Relaxed structures: Ca3Sn

One point defect at a time was put into Ca3Sn: Ca vacancy; Sn vacancy; Ca interstitial. The perfect cell has 24 atoms. Its lattice was held, and the atoms relaxed.

A neutral Ca vacancy in Ca3Sn (P63/m), 24-atom cell, relaxed in r2SCAN:
23
Lattice="3.625 -6.2788 -5.5615 -7.2501 0 -5.5615 3.625 6.2788 -5.5615" pbc="T T T"
Ca 1.806 -1.081 -12.797
Ca 0.439 2.229 -12.701
Ca -2.144 -0.749 -12.532
Ca -0.385 -2.387 -9.89
Ca -1.704 1.388 -9.832
Sn 3.533 -2.153 -9.719
Sn -3.686 -1.992 -9.747
Ca 1.99 0.866 -9.702
Ca 5.542 1.359 -9.725
Ca -4.017 4.039 -9.674
Sn 0.18 4.081 -9.727
Sn -3.529 2.085 -7.085
Ca 1.692 -1.445 -7.012
Ca -1.917 -0.853 -7.03
Ca 0.112 2.193 -6.885
Sn 3.603 2.184 -6.918
Ca 1.657 5.325 -6.862
Sn 0.051 -4.235 -6.83
Ca 4.007 -4.128 -6.848
Ca -5.369 -1.109 -6.605
Ca 1.974 0.843 -4.195
Ca -0.152 -2.152 -4.064
Ca -2.073 1.108 -4.099

A neutral Ca vacancy in Ca3Sn (P63/m), 24-atom cell, relaxed in PBEsol:
23
Lattice="3.5697 -6.1829 -5.5207 -7.1394 0 -5.5207 3.5697 6.1829 -5.5207" pbc="T T T"
Ca 1.812 -1.039 -12.626
Ca 0.365 2.19 -12.604
Ca -2.058 -0.806 -12.461
Ca -0.388 -2.374 -9.786
Ca -1.716 1.278 -9.757
Sn 3.519 -2.111 -9.653
Sn -3.652 -1.925 -9.668
Ca 5.417 1.29 -9.66
Sn 0.146 4.005 -9.655
Ca 1.938 0.898 -9.625
Ca -3.807 4.012 -9.619
Ca 1.703 -1.358 -6.959
Ca -1.864 -0.888 -6.952
Sn -3.487 2.062 -7.029
Sn 3.564 2.135 -6.883
Sn 0.048 -4.147 -6.778
Ca 3.887 -4.059 -6.789
Ca 0.042 2.163 -6.846
Ca 1.665 5.186 -6.817
Ca -5.245 -1.051 -6.63
Ca 1.9 0.929 -4.175
Ca -2.096 1.052 -4.066
Ca -0.109 -2.11 -4.047

A neutral Sn vacancy in Ca3Sn (P63/m), 24-atom cell, relaxed in r2SCAN:
{"group": "R3", "cell": {"a": 12.558, "c": 16.684}, "sites": [["Ca", "9b", 0.0343, 0.4884, 0.5832], ["Ca", "9b", 0.0415, 0.5299, 0.9028], ["Ca", "9b", 0.0876, 0.2096, 0.5963], ["Ca", "9b", 0.1696, 0.1501, 0.4057], ["Ca", "9b", 0.1898, 0.1355, 0.0698], ["Ca", "9b", 0.191, 0.1369, 0.7775], ["Sn", "3a", 0, 0, 0.2364], ["Sn", "3a", 0, 0, 0.9244], ["Sn", "9b", 0.0196, 0.3506, 0.0833]]}

A neutral Sn vacancy in Ca3Sn (P63/m), 24-atom cell, relaxed in PBEsol:
{"group": "R3", "cell": {"a": 12.366, "c": 16.562}, "sites": [["Ca", "9b", 0.0323, 0.4888, 0.2491], ["Ca", "9b", 0.0406, 0.5285, 0.5713], ["Ca", "9b", 0.0926, 0.2171, 0.2623], ["Ca", "9b", 0.1701, 0.15, 0.0728], ["Ca", "9b", 0.1875, 0.1387, 0.7374], ["Ca", "9b", 0.1903, 0.1373, 0.4427], ["Sn", "3a", 0, 0, 0.5904], ["Sn", "3a", 0, 0, 0.9037], ["Sn", "9b", 0.0182, 0.3477, 0.7497]]}

A neutral Ca interstitial in Ca3Sn (P63/m), 24-atom cell, relaxed in r2SCAN (doubtful: the result may have an error that comes from the set-up or the analysis):
{"group": "P-1", "cell": {"a": 9.137, "b": 9.137, "c": 9.137, "alpha": 86.81, "beta": 86.81, "gamma": 86.81}, "sites": [["Ca", "1f", 0.5, 0, 0.5], ["Ca", "2i", 0.071, 0.2165, 0.9458], ["Ca", "2i", 0.0782, 0.7006, 0.4223], ["Ca", "2i", 0.1457, 0.9002, 0.7312], ["Ca", "2i", 0.1897, 0.0582, 0.3611], ["Ca", "2i", 0.2292, 0.5564, 0.9052], ["Ca", "2i", 0.2823, 0.3699, 0.5564], ["Ca", "2i", 0.3986, 0.5943, 0.2446], ["Ca", "2i", 0.4264, 0.0969, 0.824], ["Ca", "2i", 0.4312, 0.2539, 0.1363], ["Sn", "2i", 0.0914, 0.401, 0.2455], ["Sn", "2i", 0.2517, 0.8926, 0.0628], ["Sn", "2i", 0.3882, 0.6934, 0.579]]}

A neutral Ca interstitial in Ca3Sn (P63/m), 24-atom cell, relaxed in PBEsol (doubtful: the result may have an error that comes from the set-up or the analysis):
{"group": "P-1", "cell": {"a": 9.025, "b": 9.025, "c": 9.025, "alpha": 86.49, "beta": 86.49, "gamma": 86.49}, "sites": [["Ca", "1g", 0, 0.5, 0.5], ["Ca", "2i", 0.0817, 0.3705, 0.1943], ["Ca", "2i", 0.0857, 0.8214, 0.4246], ["Ca", "2i", 0.0969, 0.261, 0.8637], ["Ca", "2i", 0.2279, 0.9419, 0.0732], ["Ca", "2i", 0.2604, 0.1236, 0.4223], ["Ca", "2i", 0.2796, 0.5842, 0.9097], ["Ca", "2i", 0.3848, 0.5696, 0.265], ["Ca", "2i", 0.4039, 0.7472, 0.5933], ["Ca", "2i", 0.4332, 0.0841, 0.7656], ["Sn", "2i", 0.0993, 0.9231, 0.7541], ["Sn", "2i", 0.3029, 0.4087, 0.5998], ["Sn", "2i", 0.415, 0.2486, 0.0807]]}
